Relaxed structures from a DFT study of cyclo[CH(SiH2)CHCHCHCH] adsorbed on Si-terminated TaSi2(10-12)

They can include metastable forms and reference structures, such as a clean host or a free molecule. Learned potentials proposed many of the starting structures, and made any amorphous part.

A slab (C5H7Si61Ta27), relaxed in rev-vdW-DF2 with the first 45 atoms held:
100
Lattice="14.3049 0 0 -4.6427 10.6756 0 0 0 25" pbc="T T F"
Si 10.787 1.638 6
Si 6.519 2.264 6.038
Si -0.298 5.197 6
Si 9.74 5.822 6.038
Si 2.923 8.755 6
Si -1.344 9.381 6.038
Si 13.721 0.529 6.488
Si 2.636 4.087 6.488
Si 5.857 7.646 6.488
Ta 8.317 0.564 6.88
Si 4.068 1.101 6.86
Ta 11.538 4.123 6.88
Si 7.289 4.66 6.86
Ta 0.454 7.681 6.88
Si 10.509 8.218 6.86
Ta 0.257 3.004 7.31
Ta 3.478 6.563 7.31
Ta 6.698 10.121 7.31
Ta 1.67 0.107 7.74
Ta 4.891 3.665 7.74
Ta 8.112 7.224 7.74
Si 9.069 3.049 7.759
Si -2.015 6.607 7.759
Si 1.205 10.166 7.759
Si 12.182 1.921 8.132
Si 1.098 5.48 8.132
Si 4.319 9.038 8.132
Si 6.761 2.045 8.581
Si 2.493 2.671 8.62
Si 9.981 5.604 8.581
Si 5.714 6.229 8.62
Si -1.103 9.162 8.581
Si 8.935 9.788 8.62
Si 9.695 0.936 9.069
Si -1.389 4.494 9.069
Si 1.831 8.053 9.069
Si 0.042 1.508 9.442
Si 3.263 5.067 9.442
Si 6.483 8.625 9.442
Ta 4.291 0.971 9.461
Ta 7.512 4.53 9.461
Ta 10.733 8.088 9.461
Ta 10.536 3.411 9.891
Ta -0.548 6.97 9.891
Ta 2.672 10.528 9.891
Ta 11.96 0.513 10.297
Si 5.043 3.442 10.305
Ta 0.866 4.066 10.288
Si 8.275 7.006 10.32
Ta 4.081 7.633 10.298
Si -2.806 10.566 10.33
Si 8.175 2.329 10.681
Si 11.392 5.887 10.688
Si 0.306 9.438 10.718
Si 2.709 2.458 11.248
Si 12.766 3.083 11.16
Si 5.91 6.001 11.213
Si 1.696 6.624 11.155
Si 4.916 10.205 11.161
Si 9.131 9.562 11.334
Si 5.653 1.366 11.704
Si 8.849 4.914 11.717
Si -2.245 8.46 11.808
Ta 0.279 1.453 11.986
Ta 3.507 4.957 12.027
Ta 6.704 8.521 12.018
Si 10.388 1.913 12.2
Si -0.665 5.47 12.219
Si 2.566 9.023 12.179
Ta 6.539 3.777 12.378
Ta 9.726 7.29 12.437
Ta 3.345 0.223 12.459
Ta 7.933 0.928 12.822
Ta 11.123 4.444 12.781
Si 12.184 0.277 12.934
Si 1.109 3.826 12.934
Si 4.359 7.386 12.937
Ta 0.085 8.052 12.888
Si 4.153 2.681 13.238
Si 7.257 6.21 13.219
Si -3.656 10.009 13.264
Si 12.757 2.638 13.573
Si 8.881 3.319 13.617
Si 1.748 6.224 13.553
Si -2.238 6.761 13.642
Si 4.89 9.762 13.567
Si 1.13 10.456 13.581
H -0.282 8.299 14.764
Si -1.156 9.689 14.834
H 8.26 8.383 14.929
C 9.341 8.278 15.005
C -4.027 9.446 15.068
C 10.009 7.103 15.215
H 9.545 6.122 15.32
C -2.818 7.348 15.401
C -2.713 8.867 15.649
H -4.419 10.307 15.632
H -0.371 10.302 15.962
H -2.344 6.733 16.181
H -2.664 9.065 16.736

A slab (C5H7Si61Ta27), relaxed in rev-vdW-DF2 with the first 45 atoms held:
100
Lattice="14.3049 0 0 -4.6427 10.6756 0 0 0 25" pbc="T T F"
Si 10.787 1.638 6
Si 6.519 2.264 6.038
Si -0.298 5.197 6
Si 9.74 5.822 6.038
Si 2.923 8.755 6
Si -1.344 9.381 6.038
Si 13.721 0.529 6.488
Si 2.636 4.087 6.488
Si 5.857 7.646 6.488
Ta 8.317 0.564 6.88
Si 4.068 1.101 6.86
Ta 11.538 4.123 6.88
Si 7.289 4.66 6.86
Ta 0.454 7.681 6.88
Si 10.509 8.218 6.86
Ta 0.257 3.004 7.31
Ta 3.478 6.563 7.31
Ta 6.698 10.121 7.31
Ta 1.67 0.107 7.74
Ta 4.891 3.665 7.74
Ta 8.112 7.224 7.74
Si 9.069 3.049 7.759
Si -2.015 6.607 7.759
Si 1.205 10.166 7.759
Si 12.182 1.921 8.132
Si 1.098 5.48 8.132
Si 4.319 9.038 8.132
Si 6.761 2.045 8.581
Si 2.493 2.671 8.62
Si 9.981 5.604 8.581
Si 5.714 6.229 8.62
Si -1.103 9.162 8.581
Si 8.935 9.788 8.62
Si 9.695 0.936 9.069
Si -1.389 4.494 9.069
Si 1.831 8.053 9.069
Si 0.042 1.508 9.442
Si 3.263 5.067 9.442
Si 6.483 8.625 9.442
Ta 4.291 0.971 9.461
Ta 7.512 4.53 9.461
Ta 10.733 8.088 9.461
Ta 10.536 3.411 9.891
Ta -0.548 6.97 9.891
Ta 2.672 10.528 9.891
Ta 11.947 0.53 10.324
Si 5.042 3.452 10.313
Ta 0.869 4.077 10.346
Si 8.25 6.997 10.31
Ta 4.077 7.634 10.311
Si -2.821 10.54 10.304
Si 8.178 2.327 10.697
Si 11.372 5.878 10.689
Si 0.312 9.464 10.679
Si 2.774 2.433 11.131
Si 12.81 3.137 11.227
Si 1.706 6.708 11.219
Si 9.154 9.567 11.214
Si 4.915 10.191 11.17
Si 5.914 6.021 11.257
Si 5.671 1.367 11.672
Si 8.847 4.931 11.711
Si -2.212 8.496 11.754
Ta 0.296 1.378 11.997
Ta 3.49 4.957 12.025
Ta 6.721 8.509 12.027
Si 10.4 1.896 12.205
Si -0.798 5.554 12.152
Si 2.53 9.036 12.225
Ta 3.32 0.247 12.37
Ta 6.52 3.793 12.388
Ta 9.727 7.363 12.387
Ta 7.918 0.913 12.844
Ta 0.056 8.093 12.83
Ta 11.091 4.461 12.864
Si 12.273 0.154 12.955
Si 4.343 7.347 12.968
Si 1.578 3.344 13.062
Si 4.145 2.637 13.267
Si 7.353 6.217 13.253
Si -3.774 9.788 13.254
Si 1.239 5.662 13.449
Si 12.723 2.435 13.536
Si 8.805 3.298 13.565
Si -2.351 6.818 13.641
Si 4.862 9.72 13.565
Si 1.01 10.5 13.57
H 11.113 4.604 14.817
Si -1.707 4.061 15.199
C 0.754 7.49 15.246
C 0.758 5.976 15.296
C -0.537 7.993 15.279
C -1.562 6.893 15.406
H 1.666 8.076 15.371
H -0.789 9.039 15.448
C -0.706 5.626 15.728
H 1.508 5.56 15.986
H -2.328 7.085 16.175
H 12.123 3.402 16.459
H -0.676 5.524 16.83
